Relaxed structures: Cmcm ZrSi(010) on R-3m PdCoO2(01-12)

9 cells of ZrSi(010) on 7 of PdCoO2(01-12), with [20-1] along [4-3-11]; the film is strained by −0.9% and −3.9% in the plane and +1.0% along its normal. The learned potential PET-MAD placed the film on the substrate, for up to three pairs of terminations. DFT then relaxed up to 6 Å on each side of the interface, with the rest of the substrate held and the rest of the film rigid, and the same atoms of each slab alone.

The interface (35 Co, 70 O, 35 Pd, 54 Si and 54 Zr atoms), relaxed in r2SCAN+rVV10:
248
Lattice="-5.634 6.133 0 -8.4511 -12.266 0 0 0 38.4" pbc="T T F"
O -9.859 -9.898 6.533
O -7.042 -9.898 6.533
O -9.859 -3.765 6.533
O -7.042 -3.765 6.533
O -4.225 -3.765 6.533
O -7.042 2.368 6.533
O -4.225 2.368 6.533
Co -11.267 -8.856 7.076
Co -8.45 -8.856 7.076
Pd -12.674 -5.649 7.104
Pd -9.857 -5.649 7.104
Pd -7.04 -5.649 7.104
Pd -4.223 -5.649 7.104
Co -11.267 -2.723 7.076
Co -8.45 -2.723 7.076
Co -5.633 -2.723 7.076
Co -2.816 -2.723 7.076
Pd -7.04 0.484 7.104
Pd -4.223 0.484 7.104
Pd -1.406 0.484 7.104
Co -5.633 3.41 7.076
O -12.675 -7.631 7.52
O -9.858 -7.631 7.52
O -7.041 -7.631 7.52
O -9.858 -1.498 7.52
O -7.041 -1.498 7.52
O -4.224 -1.498 7.52
O -1.407 -1.498 7.52
O -8.45 -9.221 8.879
O -11.268 -3.088 8.879
O -8.45 -3.088 8.879
O -5.633 -3.088 8.879
O -2.816 -3.088 8.879
O -5.633 3.045 8.879
O -2.816 3.045 8.879
Pd -8.45 -11.15 9.411
Co -9.86 -8.081 9.382
Co -7.043 -8.081 9.382
Pd -11.267 -5.017 9.411
Pd -8.45 -5.018 9.411
Pd -5.633 -5.018 9.411
Co -9.86 -1.948 9.382
Co -7.043 -1.948 9.382
Co -4.226 -1.947 9.382
Co -1.409 -1.947 9.382
Pd -8.45 1.116 9.411
Pd -5.633 1.116 9.411
Pd -2.816 1.116 9.411
Co -4.226 4.185 9.382
O -11.267 -6.943 9.919
O -8.45 -6.943 9.919
O -5.633 -6.943 9.919
O -8.45 -0.81 9.919
O -5.633 -0.81 9.919
O -2.816 -0.81 9.919
O -5.633 5.323 9.919
O -9.858 -8.566 11.215
O -7.041 -8.566 11.215
O -9.858 -2.433 11.215
O -7.041 -2.433 11.215
O -4.224 -2.433 11.215
O -7.041 3.7 11.215
O -4.224 3.7 11.215
Pd -9.86 -10.493 11.743
Co -11.268 -7.427 11.743
Co -8.451 -7.427 11.743
Co -5.634 -7.427 11.743
Pd -12.677 -4.36 11.743
Pd -9.86 -4.36 11.743
Pd -7.043 -4.36 11.743
Pd -4.226 -4.36 11.743
Co -8.451 -1.294 11.743
Co -5.634 -1.294 11.743
Co -2.817 -1.294 11.743
Pd -7.043 1.773 11.743
Pd -4.226 1.773 11.743
Co -5.634 4.839 11.743
O -12.678 -6.282 12.277
O -9.862 -6.283 12.273
O -7.041 -6.282 12.254
O -9.862 -0.151 12.276
O -7.045 -0.15 12.274
O -4.226 -0.149 12.266
O -1.404 -0.148 12.269
O -11.258 -7.934 13.555
O -8.437 -7.933 13.557
O -5.645 -7.927 13.572
O -8.459 -1.791 13.566
O -5.639 -1.782 13.564
O -2.826 -1.783 13.557
O -5.638 4.34 13.562
Pd -8.419 -9.884 14.107
Co -12.671 -6.799 14.1
Co -9.85 -6.799 14.091
Co -7.042 -6.761 14.081
Pd -11.288 -3.737 14.123
Pd -8.457 -3.726 14.075
Pd -5.639 -3.717 14.081
Pd -2.829 -3.724 14.07
Co -9.874 -0.648 14.106
Co -7.051 -0.645 14.098
Co -4.231 -0.63 14.094
Co -1.417 -0.641 14.094
Pd -5.632 2.407 14.078
Pd -2.807 2.402 14.08
O -8.461 -5.639 14.618
O -5.631 -5.627 14.641
O -8.472 0.49 14.63
O -5.644 0.495 14.629
O -2.818 0.499 14.623
O -8.432 -11.804 14.694
O -11.271 -5.669 14.66
O -7.063 -7.258 15.846
O -12.626 -7.403 15.872
O -9.788 -7.377 15.886
O -9.89 -1.175 15.925
O -7.041 -1.158 15.918
O -1.512 -1.186 15.866
O -4.256 -1.121 15.908
Pd -9.723 -9.354 16.432
Pd -9.854 -3.124 16.421
Pd -4.207 -3.092 16.412
Pd -7.089 3.049 16.391
Co -11.218 -6.349 16.521
Co -8.446 -6.204 16.48
Co -5.686 -6.215 16.547
Pd -7.027 -3.088 16.451
Co -8.475 -0.09 16.508
Co -5.648 -0.037 16.51
Co -2.859 -0.037 16.539
Pd -4.196 2.997 16.451
Co -5.667 5.804 16.582
O -7.09 1.117 16.94
Pd -6.918 -9.039 16.988
O -7.076 -5.027 16.984
O -9.926 -5.085 17.083
O -1.331 0.947 17.053
O -4.281 1.121 17.055
O -4.285 -5.136 17.212
O -12.687 -5.652 17.439
Si -5.924 4.088 18.322
Si -8.397 -2.524 18.373
Si -10.928 -9.234 18.478
Si -6.156 -7.457 18.529
Si -9.714 -6.067 18.529
Si -4.779 -3.948 18.505
Si -7.369 -10.586 18.593
Si -3.597 -0.848 18.586
Si -7.106 0.588 18.564
Zr -7.239 -5.026 19.054
Zr -1.375 0.436 19.063
Zr -4.681 1.683 19.077
Zr -8.577 -8.325 19.21
Zr -12.102 -6.995 19.164
Zr -10.617 -3.597 19.231
Zr -5.976 -1.69 19.204
Zr -9.504 -0.246 19.197
Zr -2.471 -3.055 19.35
Zr -10.864 -9.453 21.233
Zr -9.615 -6.01 21.25
Zr -4.895 -4.018 21.249
Zr -8.331 -2.63 21.234
Zr -5.85 4.175 21.237
Zr -6.176 -7.397 21.28
Zr -13.05 -4.665 21.257
Zr -3.653 -0.601 21.298
Zr -7.085 0.77 21.264
Si -11.958 -7.058 21.944
Si -7.26 -5.014 21.941
Si -1.309 0.432 21.942
Si -4.747 1.797 21.933
Si -8.53 -8.415 21.954
Si -10.691 -3.643 21.964
Si -2.549 -2.981 22.001
Si -5.995 -1.621 21.955
Si -9.444 -0.257 21.956
Si -9.135 -10.13 23.52
Si -7.883 -6.722 23.52
Si -11.326 -5.359 23.52
Si -6.631 -3.315 23.52
Si -10.074 -1.952 23.52
Si -1.936 -1.271 23.52
Si -5.379 0.092 23.52
Si -8.822 1.455 23.52
Si -4.127 3.499 23.52
Zr -6.787 -9.107 24.22
Zr -10.23 -7.744 24.22
Zr -13.673 -6.381 24.22
Zr -5.535 -5.699 24.22
Zr -8.978 -4.337 24.22
Zr -4.283 -2.292 24.22
Zr -7.726 -0.929 24.22
Zr -3.031 1.115 24.22
Zr -6.474 2.478 24.22
Zr -9.135 -10.128 26.285
Zr -7.883 -6.721 26.285
Zr -11.326 -5.358 26.285
Zr -6.631 -3.314 26.285
Zr -10.074 -1.951 26.285
Zr -1.936 -1.269 26.285
Zr -5.379 0.093 26.285
Zr -8.822 1.456 26.285
Zr -4.127 3.501 26.285
Si -6.787 -9.108 26.986
Si -10.23 -7.745 26.986
Si -13.673 -6.382 26.986
Si -5.535 -5.7 26.986
Si -8.978 -4.337 26.986
Si -4.283 -2.293 26.986
Si -7.726 -0.93 26.986
Si -3.031 1.114 26.986
Si -6.474 2.477 26.986
Si -10.856 -9.446 28.545
Si -6.161 -7.402 28.545
Si -9.604 -6.039 28.545
Si -13.047 -4.676 28.545
Si -4.909 -3.995 28.545
Si -8.352 -2.632 28.545
Si -3.657 -0.588 28.545
Si -7.1 0.775 28.545
Si -5.848 4.183 28.545
Zr -8.507 -8.425 29.184
Zr -11.95 -7.062 29.184
Zr -7.255 -5.018 29.184
Zr -10.698 -3.655 29.184
Zr -2.56 -2.974 29.184
Zr -6.003 -1.611 29.184
Zr -9.446 -0.248 29.184
Zr -1.308 0.433 29.184
Zr -4.751 1.796 29.184
Zr -10.855 -9.448 31.345
Zr -6.16 -7.403 31.345
Zr -9.603 -6.041 31.345
Zr -13.046 -4.678 31.345
Zr -4.908 -3.996 31.345
Zr -8.351 -2.633 31.345
Zr -3.656 -0.589 31.345
Zr -7.099 0.774 31.345
Zr -5.847 4.181 31.345
Si -8.508 -8.426 31.913
Si -11.951 -7.063 31.913
Si -7.256 -5.019 31.913
Si -10.699 -3.656 31.913
Si -2.561 -2.974 31.913
Si -6.004 -1.611 31.913
Si -9.447 -0.249 31.913
Si -1.309 0.433 31.913
Si -4.752 1.796 31.913

The strained slab of Cmcm ZrSi(010) alone (54 Si and 54 Zr atoms), relaxed in r2SCAN+rVV10:
108
Lattice="-5.634 6.133 0 -8.4511 -12.266 0 0 0 26.88" pbc="T T F"
Si -10.86 -9.479 6.733
Si -6.165 -7.435 6.733
Si -9.608 -6.072 6.733
Si -13.051 -4.709 6.733
Si -4.913 -4.028 6.733
Si -8.356 -2.665 6.733
Si -3.661 -0.621 6.733
Si -7.104 0.742 6.733
Si -5.852 4.15 6.733
Zr -8.512 -8.457 7.314
Zr -11.956 -7.094 7.313
Zr -7.26 -5.05 7.313
Zr -10.704 -3.687 7.313
Zr -2.566 -3.005 7.313
Zr -6.008 -1.642 7.313
Zr -9.452 -0.28 7.314
Zr -1.313 0.402 7.314
Zr -4.756 1.765 7.313
Zr -10.86 -9.479 9.487
Zr -6.165 -7.435 9.487
Zr -9.608 -6.072 9.487
Zr -13.051 -4.709 9.487
Zr -4.913 -4.027 9.487
Zr -8.356 -2.665 9.487
Zr -3.661 -0.62 9.487
Zr -7.104 0.743 9.487
Zr -5.852 4.15 9.487
Si -8.512 -8.457 10.117
Si -11.955 -7.094 10.117
Si -7.26 -5.05 10.117
Si -10.704 -3.687 10.117
Si -2.565 -3.005 10.117
Si -6.008 -1.642 10.117
Si -9.451 -0.28 10.117
Si -1.313 0.402 10.117
Si -4.756 1.765 10.117
Si -9.139 -10.16 11.707
Si -7.887 -6.753 11.707
Si -11.33 -5.39 11.707
Si -6.635 -3.346 11.707
Si -10.078 -1.983 11.707
Si -1.94 -1.301 11.707
Si -5.383 0.061 11.707
Si -8.826 1.424 11.707
Si -4.131 3.469 11.707
Zr -6.79 -9.137 12.407
Zr -10.233 -7.774 12.407
Zr -13.676 -6.412 12.407
Zr -5.538 -5.73 12.407
Zr -8.981 -4.367 12.407
Zr -4.286 -2.323 12.407
Zr -7.729 -0.96 12.407
Zr -3.034 1.084 12.407
Zr -6.477 2.447 12.407
Zr -9.139 -10.159 14.472
Zr -7.887 -6.752 14.472
Zr -11.33 -5.389 14.472
Zr -6.635 -3.344 14.472
Zr -10.078 -1.981 14.472
Zr -1.94 -1.3 14.472
Zr -5.383 0.063 14.472
Zr -8.826 1.426 14.472
Zr -4.131 3.47 14.472
Si -6.791 -9.138 15.173
Si -10.234 -7.775 15.173
Si -13.677 -6.412 15.173
Si -5.539 -5.731 15.173
Si -8.982 -4.368 15.173
Si -4.287 -2.324 15.173
Si -7.73 -0.961 15.173
Si -3.035 1.083 15.173
Si -6.478 2.446 15.173
Si -10.86 -9.477 16.732
Si -6.165 -7.433 16.732
Si -9.607 -6.07 16.732
Si -13.05 -4.707 16.732
Si -4.912 -4.026 16.732
Si -8.355 -2.663 16.732
Si -3.66 -0.618 16.732
Si -7.103 0.745 16.732
Si -5.852 4.152 16.732
Zr -8.511 -8.456 17.371
Zr -11.954 -7.093 17.371
Zr -7.259 -5.049 17.371
Zr -10.702 -3.686 17.371
Zr -2.564 -3.004 17.371
Zr -6.007 -1.642 17.371
Zr -9.45 -0.279 17.371
Zr -1.312 0.403 17.371
Zr -4.755 1.766 17.371
Zr -10.859 -9.479 19.532
Zr -6.164 -7.434 19.532
Zr -9.607 -6.071 19.532
Zr -13.05 -4.708 19.532
Zr -4.912 -4.027 19.532
Zr -8.355 -2.664 19.532
Zr -3.66 -0.62 19.532
Zr -7.103 0.743 19.532
Zr -5.851 4.15 19.532
Si -8.512 -8.457 20.1
Si -11.955 -7.094 20.1
Si -7.26 -5.049 20.1
Si -10.703 -3.686 20.1
Si -2.565 -3.005 20.1
Si -6.008 -1.642 20.1
Si -9.451 -0.279 20.1
Si -1.313 0.402 20.1
Si -4.756 1.765 20.1
